Relaxed crystal structures

BiSb2Se3 (P-3m1), relaxed in r2SCAN+rVV10:
{"group": "P-3m1", "cell": {"a": 4.127, "c": 23.419}, "sites": [["Bi", "2c", 0, 0, 0.1265], ["Sb", "2d", "1/3", "2/3", 0.2872], ["Sb", "2d", "1/3", "2/3", 0.534], ["Se", "2c", 0, 0, 0.3515], ["Se", "2d", "1/3", "2/3", 0.0597], ["Se", "2d", "1/3", "2/3", 0.7905]]}

BiSb2S3 (P-3m1), relaxed in r2SCAN+rVV10:
{"group": "P-3m1", "cell": {"a": 4.015, "c": 22.731}, "sites": [["Bi", "2c", 0, 0, 0.1238], ["Sb", "2d", "1/3", "2/3", 0.2825], ["Sb", "2d", "1/3", "2/3", 0.5359], ["S", "2c", 0, 0, 0.3432], ["S", "2d", "1/3", "2/3", 0.0608], ["S", "2d", "1/3", "2/3", 0.7939]]}

BiAs2Te3 (P-3m1), relaxed in r2SCAN+rVV10:
{"group": "P-3m1", "cell": {"a": 4.152, "c": 23.475}, "sites": [["Bi", "2c", 0, 0, 0.1448], ["As", "2d", "1/3", "2/3", 0.3148], ["As", "2d", "1/3", "2/3", 0.5251], ["Te", "2c", 0, 0, 0.3795], ["Te", "2d", "1/3", "2/3", 0.0661], ["Te", "2d", "1/3", "2/3", 0.7632]]}

InSb2S3 (P-3m1), relaxed in r2SCAN+rVV10:
{"group": "P-3m1", "cell": {"a": 3.909, "c": 22.982}, "sites": [["In", "2c", 0, 0, 0.1149], ["Sb", "2d", "1/3", "2/3", 0.2673], ["Sb", "2d", "1/3", "2/3", 0.5367], ["S", "2c", 0, 0, 0.3285], ["S", "2d", "1/3", "2/3", 0.0642], ["S", "2d", "1/3", "2/3", 0.8101]]}

BiSb2S3 (P-3m1), relaxed in rev-vdW-DF2:
{"group": "P-3m1", "cell": {"a": 4.048, "c": 22.22}, "sites": [["Bi", "2c", 0, 0, 0.1239], ["Sb", "2d", "1/3", "2/3", 0.2859], ["Sb", "2d", "1/3", "2/3", 0.5371], ["S", "2c", 0, 0, 0.3489], ["S", "2d", "1/3", "2/3", 0.0591], ["S", "2d", "1/3", "2/3", 0.7919]]}
